Relaxed point defects in PtMgZnO4 (Imma)

Each is one defect in a periodic cell, named by the atoms that it adds and removes. Nearby atoms may have rearranged, and its site needn't be the most stable one. Unless it was free, the lattice is the bulk crystal's, which may come from another functional.

O in place of one Zn atom (Mg12O49Pt12Zn11, charge -3, atomic moments summing to 0.9 μB), loosely relaxed in r2SCAN:
84
Lattice="5.9125 0 -8.488 5.9125 0 8.488 2.9562 -9.1886 4.244" pbc="T T T"
O 5.89 -0.244 -6.568
Mg 7.363 -1.556 -6.366
O 4.281 -1.558 -4.267
O 7.506 -1.485 -4.264
O 7.426 -4.385 -4.227
Zn 5.895 -1.51 -3.035
O 8.867 -5.709 -2.443
Zn 7.07 -7.739 -2.324
Mg 7.33 -4.476 -2.165
O 8.87 -3.13 -2.234
O 6.011 -6.017 -1.988
O 5.856 -3.17 -2.036
O 8.891 -6.97 -1.733
Zn 2.958 -1.58 -1.235
Zn 8.865 -1.497 -1.203
O 4.554 -4.574 -0.053
Pt 5.895 -6.136 0.029
Pt 11.844 -6.135 0.032
O 7.247 -4.597 -0.042
O 10.469 -4.621 -0.043
Pt 5.903 -3.055 -0.009
O 1.372 -1.619 0.015
O 4.549 -1.556 0.029
O 7.27 -1.554 0.032
O 10.455 -1.616 0.014
O 7.143 -7.701 0.084
O 10.585 -7.683 0.096
Zn 2.956 -4.58 1.215
Zn 8.86 -4.627 1.21
O 11.814 -2.985 2.01
O 5.915 -2.907 2.002
O 5.916 -0.14 2.011
O 5.896 -9.094 2.064
O 11.854 -9.048 2.068
Mg 7.374 -7.673 2.134
Mg 10.36 -7.665 2.137
O 2.97 -6.287 2.092
O 5.89 -6.26 2.065
O 11.855 -6.275 2.062
Mg 10.349 -1.585 2.113
Mg 4.416 -1.482 2.097
Mg 7.41 -1.502 2.1
O 8.869 -9.057 2.197
Mg 4.443 -7.684 2.156
Mg 13.321 -7.673 2.152
O 8.866 -6.274 2.193
O 8.856 -2.96 2.203
O 2.958 -2.91 2.194
O 2.903 -0.122 2.279
O 8.916 -0.145 2.272
Zn 5.923 -4.567 2.994
Zn 11.814 -4.619 3.027
Pt 2.968 -6.047 4.095
Pt 8.866 -9.186 4.219
O 4.32 -7.817 4.183
O 13.475 -7.762 4.189
O 7.571 -7.671 4.172
O 10.161 -7.671 4.174
Pt 8.866 -6.156 4.218
O 4.363 -4.423 4.229
Pt 8.862 -3.101 4.237
Pt 2.955 -2.994 4.222
O 7.497 -1.601 4.185
O 4.36 -1.535 4.176
O 7.509 -4.602 4.269
O 10.224 -4.604 4.279
Pt 2.996 -0.005 4.291
Pt 8.829 -0.038 4.286
Zn 5.919 -1.55 5.444
Zn 4.811 -7.7 6.124
O 8.872 -6.021 6.259
Mg 7.381 -4.671 6.344
Mg 10.366 -4.668 6.345
Mg 4.489 -4.482 6.319
O 8.868 -3.247 6.258
O 5.828 -6.006 6.5
O 5.968 -3.195 6.452
Zn 8.871 -7.679 7.22
O 7.287 -4.593 8.43
Pt 5.919 -0.08 8.42
O 7.291 -7.656 8.546
O 10.464 -7.673 8.546
Pt 5.918 -3.101 8.478
O 8.879 -9.072 10.62

O in place of one Pt atom (Mg12O49Pt11Zn12, charge -2, atomic moments summing to 1.8 μB), loosely relaxed in r2SCAN:
84
Lattice="5.9125 0 -8.488 5.9125 0 8.488 2.9562 -9.1886 4.244" pbc="T T T"
O 5.914 -0.085 -6.325
O 4.322 -1.539 -4.32
O 7.496 -1.53 -4.329
Pt 2.972 -0.009 -4.258
O 7.49 -4.577 -4.226
O 8.871 -9.055 -3.434
Zn 5.92 -1.525 -3.011
O 8.849 -3.197 -2.252
O 8.864 -5.962 -2.223
Mg 7.382 -4.58 -2.148
O 5.916 -5.978 -2.02
O 5.906 -3.188 -2.037
Zn 2.868 -1.553 -1.247
Zn 8.954 -1.546 -1.249
Zn 8.873 -7.499 -1.134
O 10.444 -4.609 -0.05
O 7.268 -7.649 0.043
O 10.468 -7.649 0.041
Pt 5.921 -6.118 0
O 4.575 -4.596 -0.038
O 7.268 -4.579 -0.041
Pt 5.915 -3.056 -0.007
O 4.572 -1.528 0.022
O 7.255 -1.529 0.022
Pt 5.916 -0.002 -0.003
O 1.469 -1.751 0.05
O 10.354 -1.746 0.051
Zn 2.936 -4.609 1.221
Zn 8.885 -4.592 1.224
O 5.949 -9.081 2.013
O 11.793 -9.077 2.006
O 5.913 -6.273 2.018
O 11.831 -6.276 2.01
O 5.918 -2.929 2.022
O 11.821 -2.924 2.015
Mg 1.523 -1.587 2.019
Mg 10.305 -1.586 2.023
O 5.916 -0.135 2.027
Mg 7.38 -7.66 2.137
Mg 10.363 -7.659 2.131
Mg 4.436 -1.527 2.111
Mg 7.394 -1.526 2.116
O 8.872 -9.049 2.21
Mg 4.394 -7.742 2.181
O 8.871 -6.264 2.213
O 2.961 -6.246 2.215
O 2.989 -2.946 2.199
O 8.841 -2.946 2.215
O 2.937 -0.128 2.189
O 8.895 -0.127 2.194
Zn 5.889 -4.611 2.994
Zn 11.851 -4.615 2.98
O 7.531 -7.661 4.216
O 10.215 -7.662 4.214
O 4.423 -7.439 4.181
O 13.326 -7.447 4.176
Pt 2.956 -6.112 4.23
Pt 8.875 -6.136 4.245
Pt 2.945 -3.058 4.218
Pt 8.885 -3.075 4.229
O 4.277 -1.536 4.184
O 7.563 -1.547 4.197
Pt 2.943 -0.008 4.224
O 4.32 -4.561 4.266
O 7.532 -4.6 4.269
O 10.23 -4.616 4.265
Zn 5.869 -7.631 5.459
Zn 11.885 -7.633 5.456
Zn 5.906 -1.506 5.587
O 8.891 -3.219 6.248
O 8.877 -6.014 6.277
Mg 4.434 -4.578 6.35
Mg 7.401 -4.601 6.366
Mg 10.352 -4.605 6.359
O 5.92 -3.211 6.436
O 5.915 -5.976 6.459
Zn 8.869 -7.679 7.306
O 7.281 -4.621 8.438
O 7.227 -7.648 8.503
O 10.518 -7.649 8.51
Pt 5.908 -6.115 8.482
Pt 5.91 -3.064 8.463
O 8.874 -8.981 10.389
Mg 7.438 -7.74 10.659

O in place of one Pt atom (Mg12O49Pt11Zn12, charge -4), loosely relaxed in r2SCAN:
84
Lattice="5.9125 0 -8.488 5.9125 0 8.488 2.9562 -9.1886 4.244" pbc="T T T"
O 5.914 -0.038 -6.837
O 5.906 -0.267 -5.307
O 4.208 -1.595 -4.279
O 7.61 -1.583 -4.271
O 7.504 -4.571 -4.232
Zn 5.916 -1.498 -3.136
O 8.874 -3.22 -2.253
O 8.864 -5.967 -2.233
Mg 7.384 -4.578 -2.172
O 5.903 -5.962 -2.055
O 5.905 -3.162 -2.083
Zn 2.851 -1.562 -1.264
Zn 8.971 -1.555 -1.258
Zn 8.88 -7.554 -1.233
O 4.551 -4.559 -0.077
O 7.262 -4.568 -0.068
O 10.451 -4.611 -0.063
O 7.206 -7.619 0.013
O 10.527 -7.623 0.03
Pt 5.898 -6.102 -0.031
Pt 5.91 -3.045 -0.046
O 1.49 -1.741 0.028
O 10.337 -1.747 0.03
O 4.569 -1.525 -0.007
O 7.257 -1.526 -0.005
Pt 5.914 -0.002 -0.042
Zn 2.928 -4.561 1.219
Zn 8.904 -4.56 1.197
O 5.938 -9.083 2
O 11.806 -9.073 2.009
O 5.907 -6.273 1.974
O 11.837 -6.254 1.997
O 5.913 -2.941 1.987
O 11.825 -2.91 2.005
Mg 1.447 -1.444 1.994
Mg 10.381 -1.446 1.99
O 5.914 -0.143 1.992
Mg 7.373 -7.66 2.094
Mg 10.372 -7.652 2.102
Mg 4.425 -1.528 2.091
Mg 7.401 -1.531 2.086
O 8.872 -9.046 2.168
Mg 4.391 -7.732 2.173
O 8.866 -6.256 2.177
O 2.968 -6.217 2.191
O 2.961 -2.905 2.203
O 8.864 -2.917 2.196
O 2.98 -0.107 2.198
O 8.849 -0.108 2.19
Zn 5.872 -4.633 2.977
Zn 11.874 -4.588 2.969
O 4.443 -7.455 4.121
O 13.301 -7.445 4.121
O 7.525 -7.671 4.179
O 10.218 -7.669 4.183
Pt 8.867 -6.151 4.213
Pt 2.965 -6.144 4.209
O 7.495 -4.654 4.24
O 10.21 -4.617 4.235
Pt 2.993 -3.083 4.218
Pt 8.833 -3.095 4.208
O 7.52 -1.558 4.174
O 4.314 -1.549 4.176
Pt 2.98 -0.004 4.23
Pt 8.849 -0.008 4.22
O 4.362 -4.604 4.261
Zn 5.789 -7.639 5.433
Zn 11.957 -7.636 5.428
Zn 5.91 -1.511 5.591
O 8.876 -6.027 6.245
O 8.866 -3.236 6.225
Mg 4.446 -4.598 6.339
Mg 7.395 -4.615 6.347
Mg 10.345 -4.594 6.323
O 5.925 -3.219 6.421
O 5.926 -5.987 6.452
Zn 8.866 -7.691 7.282
O 7.307 -4.6 8.417
O 7.25 -7.629 8.493
O 10.503 -7.626 8.484
Pt 5.932 -6.109 8.473
Pt 5.917 -3.044 8.458
O 8.875 -8.954 10.274
Mg 7.444 -7.725 10.662

O in place of one Pt atom (Mg12O49Pt11Zn12, charge -1, atomic moments summing to 2.7 μB), loosely relaxed in r2SCAN:
84
Lattice="5.9125 0 -8.488 5.9125 0 8.488 2.9562 -9.1886 4.244" pbc="T T T"
O 5.914 -0.08 -6.326
O 4.314 -1.538 -4.317
O 7.508 -1.53 -4.322
O 7.505 -4.584 -4.235
O 8.868 -9.06 -3.441
Zn 5.918 -1.526 -3.012
O 8.854 -3.197 -2.252
O 8.864 -5.962 -2.224
Mg 7.381 -4.578 -2.147
O 5.913 -5.978 -2.018
O 5.906 -3.19 -2.038
Zn 2.913 -1.555 -1.26
Zn 8.93 -1.543 -1.258
Zn 8.873 -7.497 -1.123
O 7.262 -7.651 0.041
O 10.483 -7.649 0.038
Pt 5.912 -6.124 0.002
O 4.571 -4.598 -0.035
O 7.257 -4.59 -0.042
O 10.466 -4.6 -0.042
Pt 5.913 -3.059 -0.009
O 1.461 -1.758 0.033
O 10.376 -1.758 0.035
O 4.577 -1.529 0.02
O 7.255 -1.53 0.017
Pt 5.915 -0.001 -0.006
Zn 2.951 -4.618 1.232
Zn 8.873 -4.597 1.226
O 5.94 -9.08 2.013
O 11.802 -9.073 2.009
O 5.91 -6.274 2.019
O 11.831 -6.27 2.011
O 5.916 -2.932 2.019
O 11.824 -2.911 2.008
Mg 1.523 -1.578 2.038
Mg 10.306 -1.577 2.04
O 5.915 -0.136 2.024
Mg 7.382 -7.661 2.132
Mg 10.361 -7.658 2.128
Mg 4.438 -1.53 2.109
Mg 7.39 -1.53 2.11
O 8.872 -9.05 2.209
Mg 4.41 -7.729 2.174
Mg 13.332 -7.725 2.168
O 2.959 -6.264 2.217
O 8.87 -6.265 2.208
O 2.983 -2.947 2.199
O 8.846 -2.943 2.207
O 2.94 -0.13 2.189
O 8.89 -0.131 2.195
Zn 5.897 -4.61 2.991
Zn 11.837 -4.605 2.976
O 7.529 -7.66 4.213
O 10.213 -7.661 4.212
O 4.404 -7.432 4.189
O 13.327 -7.434 4.188
Pt 2.953 -6.128 4.235
Pt 8.873 -6.135 4.24
Pt 2.947 -3.067 4.218
Pt 8.88 -3.074 4.223
O 4.282 -1.537 4.188
O 7.551 -1.541 4.193
Pt 2.951 -0.006 4.225
Pt 8.88 -0.007 4.23
O 4.308 -4.577 4.262
O 7.533 -4.599 4.265
O 10.222 -4.609 4.257
Zn 5.882 -7.634 5.469
Zn 11.854 -7.636 5.478
Zn 5.915 -1.513 5.528
O 8.886 -3.217 6.242
O 8.876 -6.007 6.268
Mg 4.437 -4.578 6.349
Mg 7.401 -4.6 6.36
Mg 10.351 -4.601 6.356
O 5.923 -3.198 6.441
O 5.917 -5.976 6.46
Zn 8.877 -7.67 7.278
O 7.272 -4.606 8.446
O 7.242 -7.655 8.508
O 10.506 -7.658 8.516
Pt 5.917 -6.113 8.483
Pt 5.917 -3.047 8.463
O 8.871 -9.015 10.503

O in place of one Pt atom (Mg12O49Pt11Zn12, charge -3, atomic moments summing to 0.9 μB), loosely relaxed in r2SCAN:
84
Lattice="5.9125 0 -8.488 5.9125 0 8.488 2.9562 -9.1886 4.244" pbc="T T T"
O 5.911 -0.049 -7.124
O 5.909 -0.226 -5.64
O 4.26 -1.571 -4.277
O 7.562 -1.563 -4.277
O 7.493 -4.575 -4.234
Zn 5.918 -1.513 -3.068
O 8.862 -3.219 -2.256
O 8.861 -5.98 -2.233
Mg 7.383 -4.584 -2.162
O 5.907 -3.176 -2.056
O 5.911 -5.97 -2.033
Zn 2.881 -1.557 -1.276
Zn 8.948 -1.552 -1.273
Zn 8.873 -7.526 -1.17
O 4.56 -4.572 -0.055
O 7.266 -4.57 -0.052
O 10.448 -4.615 -0.065
O 7.233 -7.624 0.042
O 10.5 -7.63 0.045
Pt 5.908 -6.104 -0.01
Pt 5.913 -3.051 -0.024
O 1.492 -1.791 0.01
O 10.34 -1.792 0.011
O 4.574 -1.524 0.006
O 7.256 -1.525 0.007
Zn 2.928 -4.568 1.225
Zn 8.9 -4.561 1.213
O 5.946 -9.076 2.007
O 11.798 -9.072 2.008
O 5.908 -6.269 1.998
O 11.836 -6.257 2
O 5.916 -2.931 2.006
O 11.824 -2.908 1.981
Mg 1.46 -1.46 1.98
Mg 10.366 -1.462 1.979
O 5.915 -0.139 2.01
Mg 7.377 -7.652 2.121
Mg 10.37 -7.648 2.12
Mg 4.425 -1.525 2.101
Mg 7.402 -1.525 2.1
O 8.872 -9.043 2.189
Mg 4.389 -7.737 2.17
O 8.87 -6.251 2.194
O 2.963 -6.227 2.196
O 2.955 -2.906 2.2
O 8.872 -2.912 2.202
O 2.963 -0.11 2.195
O 8.865 -0.107 2.195
Zn 5.885 -4.619 2.988
Zn 11.863 -4.581 2.956
O 4.421 -7.439 4.139
O 13.31 -7.435 4.135
Pt 8.872 -9.186 4.224
O 7.528 -7.663 4.201
O 10.218 -7.665 4.2
Pt 2.955 -6.133 4.212
Pt 8.874 -6.142 4.227
O 7.52 -4.626 4.246
O 10.224 -4.614 4.244
Pt 2.963 -3.079 4.214
Pt 8.866 -3.082 4.214
O 7.547 -1.551 4.184
O 4.286 -1.544 4.179
Pt 2.959 -0.002 4.227
Pt 8.87 -0.005 4.228
O 4.337 -4.587 4.253
Zn 5.802 -7.64 5.441
Zn 11.935 -7.631 5.443
Zn 5.907 -1.515 5.565
O 8.879 -3.234 6.23
O 8.88 -6.021 6.258
Mg 4.438 -4.598 6.333
Mg 7.398 -4.614 6.346
Mg 10.35 -4.601 6.339
O 5.923 -3.224 6.409
O 5.919 -5.988 6.451
Zn 8.873 -7.684 7.292
O 7.294 -4.615 8.418
Pt 5.916 -3.066 8.44
O 7.239 -7.639 8.494
O 10.515 -7.634 8.497
Pt 5.922 -6.114 8.474
O 8.874 -8.974 10.327
Mg 7.442 -7.733 10.652

Mg in place of one O atom (Mg13O47Pt12Zn12, charge +2), loosely relaxed in r2SCAN:
84
Lattice="5.9125 0 -8.488 5.9125 0 8.488 2.9562 -9.1886 4.244" pbc="T T T"
O 5.887 -0.142 -6.478
Mg 7.379 -1.56 -6.358
O 7.508 -4.626 -4.255
O 4.275 -1.521 -4.299
O 7.53 -1.547 -4.24
Pt 8.883 -0.024 -4.175
Zn 5.855 -1.501 -2.993
Zn 6.864 -7.482 -2.294
O 8.861 -3.338 -2.281
O 8.755 -6.1 -2.241
Mg 10.332 -4.666 -2.138
Mg 7.325 -4.555 -2.141
O 5.869 -5.92 -1.997
O 5.882 -3.158 -2.038
Zn 8.957 -1.716 -1.453
Zn 2.988 -1.551 -1.277
Zn 9.163 -7.72 -1.247
O 7.221 -7.628 -0.093
Pt 5.879 -6.06 0.023
O 10.469 -4.611 -0.033
O 4.575 -4.516 -0.016
O 7.242 -4.549 -0.034
Pt 11.804 -3.072 -0.013
Pt 5.913 -2.997 -0.012
O 1.339 -1.539 0.009
O 4.545 -1.522 0.013
O 10.423 -1.512 0
O 7.302 -1.402 -0.006
O 10.53 -7.669 0.064
Zn 2.95 -4.564 1.24
Zn 8.833 -4.571 1.246
O 5.886 -9.071 1.949
Mg 10.237 -7.591 2.03
O 5.878 -6.257 2.035
O 5.895 -2.9 2.02
O 11.822 -2.948 2.018
O 5.903 -0.085 1.991
Mg 4.418 -7.659 2.097
Mg 7.34 -7.64 2.061
O 11.796 -6.293 2.05
Mg 10.355 -1.59 2.135
Mg 4.432 -1.504 2.102
Mg 7.341 -1.531 2.135
O 8.903 -0.064 2.082
O 8.827 -8.991 2.162
O 11.781 -9.043 2.236
O 2.948 -6.25 2.191
O 8.797 -6.255 2.174
O 2.955 -2.902 2.197
O 8.842 -2.898 2.195
O 2.929 -0.124 2.319
Zn 5.926 -4.577 2.965
Zn 11.76 -4.611 3.005
Pt 8.871 -9.023 4.208
O 4.292 -7.686 4.207
O 7.433 -7.662 4.173
O 13.366 -7.729 4.24
Pt 2.933 -6.152 4.204
Pt 8.823 -6.233 4.219
O 4.265 -4.655 4.233
O 7.512 -4.569 4.246
O 10.165 -4.647 4.247
Pt 2.944 -3.103 4.201
Pt 8.854 -3.081 4.222
O 4.287 -1.559 4.241
O 7.521 -1.525 4.196
Mg 11.581 -8.945 4.357
Zn 5.917 -7.678 5.506
Zn 5.953 -1.555 5.484
O 8.822 -6.009 6.243
O 8.833 -3.209 6.245
Mg 7.365 -4.605 6.333
Mg 10.299 -4.59 6.333
O 5.863 -3.22 6.449
O 5.883 -6.019 6.474
Zn 8.876 -7.635 7.241
Pt 11.798 -9.179 8.446
O 7.234 -4.581 8.45
O 7.258 -7.668 8.541
O 10.468 -7.628 8.506
Pt 5.925 -6.123 8.503
Pt 5.922 -0.029 8.461
Mg 7.404 -7.632 10.575
O 8.846 -9.064 10.692

Mg in place of one O atom (Mg13O47Pt12Zn12, charge -2, atomic moments summing to 1.9 μB), loosely relaxed in r2SCAN:
84
Lattice="5.9125 0 -8.488 5.9125 0 8.488 2.9562 -9.1886 4.244" pbc="T T T"
O 5.956 -0.108 -6.442
O 4.343 -1.526 -4.314
O 7.518 -1.549 -4.322
O 7.574 -4.618 -4.219
Zn 7.121 -7.656 -3.147
Zn 5.945 -1.545 -3.008
O 8.909 -6.046 -2.202
O 8.896 -3.213 -2.218
O 5.963 -6.15 -2.078
Mg 7.435 -4.624 -2.148
O 5.934 -3.257 -2.091
Zn 2.966 -1.614 -1.27
Zn 8.886 -1.55 -1.206
Zn 8.994 -7.672 -1.129
O 4.581 -4.64 -0.084
O 7.302 -4.629 -0.071
O 10.47 -4.604 -0.079
Pt 5.917 -3.086 -0.053
O 7.286 -7.67 0.013
Pt 5.939 -6.141 -0.034
Pt 11.815 -6.124 -0.01
O 1.468 -1.705 0.026
O 4.46 -1.746 0.011
O 7.226 -1.52 -0.022
O 10.53 -1.536 0.026
O 10.497 -7.67 0.111
Zn 2.961 -4.616 1.247
Zn 8.902 -4.612 1.238
O 5.896 -9.1 1.991
O 11.806 -9.144 1.959
O 5.897 -6.247 1.989
O 11.806 -6.201 1.959
O 5.94 -2.889 1.954
O 11.85 -2.941 2.028
Mg 4.461 -1.523 2.042
O 6.04 -0.005 2.01
Mg 4.411 -7.673 2.081
Mg 7.386 -7.672 2.089
Mg 1.52 -1.554 2.064
Mg 7.425 -1.526 2.05
Mg 10.392 -1.526 2.096
O 8.868 -9.049 2.168
O 2.917 -6.305 2.194
O 8.868 -6.296 2.17
O 2.997 -2.952 2.219
O 8.891 -2.898 2.152
O 2.997 -0.137 2.177
O 8.918 -0.005 2.168
Mg 10.433 -7.672 2.337
Mg 13.167 -7.673 2.341
Zn 11.841 -4.606 3.037
Zn 5.925 -4.545 2.972
O 11.675 -7.674 4.027
O 7.444 -7.671 4.145
Pt 2.97 -9.127 4.231
Pt 8.857 -9.102 4.185
O 4.365 -7.671 4.16
Pt 2.976 -6.212 4.226
Pt 8.857 -6.238 4.187
O 10.184 -4.634 4.223
Pt 2.99 -3.075 4.229
Pt 8.871 -3.072 4.19
O 4.323 -1.522 4.168
O 7.539 -1.514 4.16
Pt 2.947 -0.022 4.231
Pt 8.895 -0.01 4.212
O 4.428 -4.448 4.269
O 7.416 -4.409 4.255
Zn 5.908 -7.672 5.439
Zn 5.921 -1.537 5.492
Mg 10.6 -7.679 5.676
O 8.897 -3.266 6.197
O 8.992 -6.149 6.256
Mg 4.478 -4.6 6.308
Mg 7.416 -4.632 6.286
Mg 10.38 -4.63 6.294
O 5.952 -6.018 6.422
O 5.953 -3.2 6.464
Zn 8.654 -7.673 7.429
O 7.28 -4.63 8.41
O 10.491 -7.671 8.457
Pt 5.946 -3.082 8.476
O 7.209 -7.67 8.637
O 8.827 -9.037 10.685

Mg in place of one O atom (Mg13O47Pt12Zn12, charge -4), loosely relaxed in r2SCAN:
84
Lattice="5.9125 0 -8.488 5.9125 0 8.488 2.9562 -9.1886 4.244" pbc="T T T"
O 5.947 -0.121 -6.437
Pt 8.834 -6.168 -4.265
O 4.36 -1.516 -4.32
O 7.496 -1.534 -4.336
Pt 2.99 -0.006 -4.27
O 7.556 -4.57 -4.209
Zn 7.148 -7.648 -3.194
Zn 5.946 -1.544 -3.014
O 8.905 -6.025 -2.196
O 8.892 -3.201 -2.195
O 5.96 -6.158 -2.081
Mg 7.437 -4.622 -2.147
O 5.93 -3.267 -2.108
Zn 2.948 -1.622 -1.273
Zn 8.987 -7.669 -1.155
Zn 8.89 -1.534 -1.198
O 4.579 -4.665 -0.093
O 7.321 -4.645 -0.08
O 10.453 -4.619 -0.085
Pt 5.908 -3.101 -0.064
O 7.304 -7.674 0.032
Pt 5.948 -6.152 -0.029
Pt 11.81 -6.129 -0.016
O 4.339 -1.921 0.034
O 7.24 -1.564 -0.022
O 10.516 -1.574 0.035
O 10.485 -7.671 0.103
O 1.57 -1.854 0.07
Zn 2.966 -4.579 1.228
Zn 8.901 -4.615 1.232
O 11.804 -9.141 1.942
O 5.938 -2.889 1.928
O 5.902 -9.092 2.001
O 5.902 -6.248 1.995
O 11.806 -6.204 1.961
O 11.845 -2.941 2.047
Mg 1.522 -1.555 2.045
Mg 4.452 -1.523 2.003
O 6.042 -0.025 2.034
Mg 4.393 -7.67 2.116
Mg 7.408 -7.671 2.132
O 8.887 -2.893 2.137
Mg 7.417 -1.531 2.052
Mg 10.388 -1.524 2.098
O 8.885 -9.064 2.177
O 2.903 -6.278 2.18
O 8.889 -6.284 2.177
O 2.994 -0.126 2.161
O 8.908 -0.009 2.174
O 3 -2.95 2.256
Mg 10.427 -7.676 2.365
Mg 13.181 -7.676 2.357
Zn 11.851 -4.602 3.037
Zn 5.902 -4.53 2.971
O 11.696 -7.719 4.001
Pt 14.749 -9.162 4.23
Pt 8.913 -9.149 4.204
O 4.32 -7.663 4.166
O 7.505 -7.668 4.167
Pt 8.923 -6.195 4.204
O 10.204 -4.59 4.221
Pt 2.998 -3.051 4.247
Pt 8.862 -3.062 4.181
O 4.33 -1.501 4.152
O 7.533 -1.495 4.159
Pt 2.941 -0.023 4.219
O 4.529 -4.294 4.319
O 7.299 -4.249 4.278
Zn 5.912 -7.67 5.379
Zn 5.915 -1.568 5.476
Mg 10.596 -7.691 5.612
O 8.895 -3.268 6.174
O 8.997 -6.13 6.279
Mg 4.479 -4.592 6.296
Mg 7.406 -4.629 6.25
Mg 10.373 -4.63 6.292
O 5.95 -6.028 6.419
O 5.957 -3.2 6.499
Zn 8.664 -7.671 7.419
O 7.285 -4.649 8.403
O 10.488 -7.673 8.485
Pt 5.954 -3.097 8.492
O 7.212 -7.671 8.631
O 8.816 -9.059 10.672

Mg in place of one O atom (Mg13O47Pt12Zn12, charge +1, atomic moments summing to 1 μB), loosely relaxed in r2SCAN:
84
Lattice="5.9125 0 -8.488 5.9125 0 8.488 2.9562 -9.1886 4.244" pbc="T T T"
O 5.886 -0.137 -6.478
Mg 7.38 -1.558 -6.358
O 4.282 -1.509 -4.309
O 7.502 -4.627 -4.247
O 7.529 -1.546 -4.24
Pt 8.887 -0.032 -4.171
Zn 5.842 -1.504 -2.997
Zn 6.889 -7.485 -2.27
O 8.863 -3.33 -2.268
O 8.758 -6.099 -2.239
Mg 7.325 -4.551 -2.135
O 5.872 -3.168 -2.051
O 5.875 -5.925 -1.999
Zn 8.915 -1.718 -1.398
Zn 9.204 -7.716 -1.26
Zn 2.986 -1.559 -1.273
O 7.233 -7.627 -0.083
Pt 5.879 -6.068 0.023
O 7.247 -4.557 -0.04
O 10.47 -4.614 -0.033
O 4.56 -4.539 -0.024
Pt 11.803 -3.077 -0.009
Pt 5.885 -3.011 -0.021
O 4.435 -1.627 0.038
O 1.326 -1.536 0.012
O 7.316 -1.465 -0.011
O 10.429 -1.519 0.008
O 10.542 -7.669 0.074
Zn 2.953 -4.561 1.233
Zn 8.822 -4.571 1.251
O 5.891 -9.07 1.949
Mg 10.24 -7.589 2.046
O 5.881 -6.257 2.036
O 5.878 -2.911 2.001
O 11.822 -2.941 2.023
O 5.914 -0.108 1.99
O 8.849 -9.004 2.148
Mg 4.424 -7.659 2.1
Mg 7.36 -7.639 2.097
O 11.809 -6.288 2.051
Mg 10.348 -1.586 2.134
Mg 4.422 -1.51 2.076
Mg 7.33 -1.546 2.128
O 8.904 -0.058 2.078
O 11.791 -9.047 2.234
O 2.948 -6.251 2.193
O 8.819 -6.248 2.161
O 2.941 -2.913 2.214
O 8.835 -2.889 2.183
O 2.927 -0.118 2.319
Zn 5.936 -4.571 2.979
Zn 11.752 -4.602 3.008
Pt 8.945 -9.066 4.195
O 4.29 -7.685 4.21
O 7.491 -7.673 4.174
O 13.358 -7.726 4.243
Pt 2.929 -6.151 4.205
Pt 8.9 -6.213 4.213
O 4.254 -4.658 4.239
O 10.17 -4.594 4.243
Pt 2.94 -3.103 4.211
Pt 8.83 -3.067 4.215
O 4.288 -1.565 4.234
O 7.508 -1.501 4.189
O 7.401 -4.45 4.271
Mg 11.533 -8.87 4.369
Zn 5.99 -7.681 5.475
Zn 5.95 -1.561 5.479
O 8.837 -6.002 6.249
O 8.82 -3.203 6.23
Mg 7.361 -4.609 6.302
Mg 10.292 -4.587 6.324
Mg 4.424 -4.661 6.35
O 5.878 -6.03 6.474
O 5.858 -3.215 6.462
Zn 8.883 -7.645 7.21
Pt 11.798 -9.169 8.443
O 7.24 -4.579 8.441
O 7.263 -7.67 8.537
O 10.461 -7.628 8.508
Pt 5.932 -6.117 8.503
Pt 5.916 -0.029 8.461
Mg 7.407 -7.637 10.573
O 8.849 -9.065 10.693

Mg in place of one O atom (Mg13O47Pt12Zn12, charge -1, atomic moments summing to 1 μB), loosely relaxed in r2SCAN:
84
Lattice="5.9125 0 -8.488 5.9125 0 8.488 2.9562 -9.1886 4.244" pbc="T T T"
O 5.874 -0.119 -6.51
O 4.307 -1.516 -4.308
O 7.465 -1.54 -4.339
Pt 8.807 -0.023 -4.261
O 7.591 -4.562 -4.227
Zn 5.912 -1.536 -3.03
Zn 7.178 -7.381 -2.862
O 8.832 -6.046 -2.198
Mg 7.441 -4.526 -2.157
O 8.914 -3.173 -2.227
O 5.903 -6.113 -2.106
O 5.917 -3.23 -2.096
Zn 2.977 -1.582 -1.274
Zn 9 -7.709 -1.161
Zn 8.893 -1.502 -1.219
O 4.576 -4.609 -0.085
O 7.274 -4.61 -0.076
O 10.485 -4.606 -0.061
Pt 5.91 -3.049 -0.06
O 7.251 -7.667 -0.012
Pt 5.912 -6.124 -0.033
Pt 11.797 -6.129 0.035
O 4.481 -1.671 -0.002
O 10.498 -1.672 0.017
O 1.411 -1.573 0.021
O 7.245 -1.506 -0.02
O 10.449 -7.657 0.077
Zn 8.87 -4.592 1.226
Zn 2.99 -4.615 1.264
O 5.932 -2.87 1.939
O 5.875 -9.077 2.002
O 11.713 -9.092 1.962
O 5.869 -6.232 1.971
O 11.837 -2.933 2.037
Mg 4.443 -1.509 2.033
Mg 4.38 -7.69 2.083
Mg 7.341 -7.659 2.101
Mg 10.284 -7.669 2.114
O 11.767 -6.267 2.069
Mg 1.494 -1.548 2.082
Mg 7.412 -1.537 2.059
Mg 10.345 -1.535 2.095
O 8.816 -9.047 2.162
Mg 13.237 -7.701 2.215
O 2.913 -6.31 2.171
O 8.831 -6.276 2.162
O 2.988 -2.931 2.195
O 8.875 -2.909 2.17
O 2.966 -0.12 2.178
O 8.866 -0.009 2.194
Zn 11.871 -4.581 3.034
Zn 5.939 -4.523 2.971
O 12.956 -8.359 4.057
O 4.235 -7.745 4.149
O 4.304 -1.461 4.149
Pt 8.921 -9.08 4.18
O 7.48 -7.653 4.159
Pt 8.939 -6.249 4.185
Pt 2.965 -6.144 4.199
O 10.218 -4.626 4.237
O 7.479 -4.499 4.249
Pt 8.873 -3.085 4.201
Pt 3.014 -3.032 4.218
O 7.528 -1.545 4.162
Pt 8.859 -0.014 4.225
O 4.62 -4.18 4.33
Zn 5.838 -7.678 5.384
Zn 5.894 -1.641 5.428
Mg 10.53 -7.711 5.976
O 8.876 -3.255 6.22
O 8.984 -9.175 6.253
O 9.002 -6.155 6.255
Mg 7.412 -4.653 6.297
Mg 4.477 -4.59 6.285
Mg 10.361 -4.588 6.303
O 5.935 -6.053 6.475
O 5.981 -3.236 6.499
Zn 8.504 -7.661 7.382
O 10.459 -7.659 8.402
O 7.298 -4.673 8.441
Pt 5.858 -0.113 8.403
Pt 5.965 -3.119 8.492
O 7.164 -7.681 8.652
O 8.83 -9.14 10.632
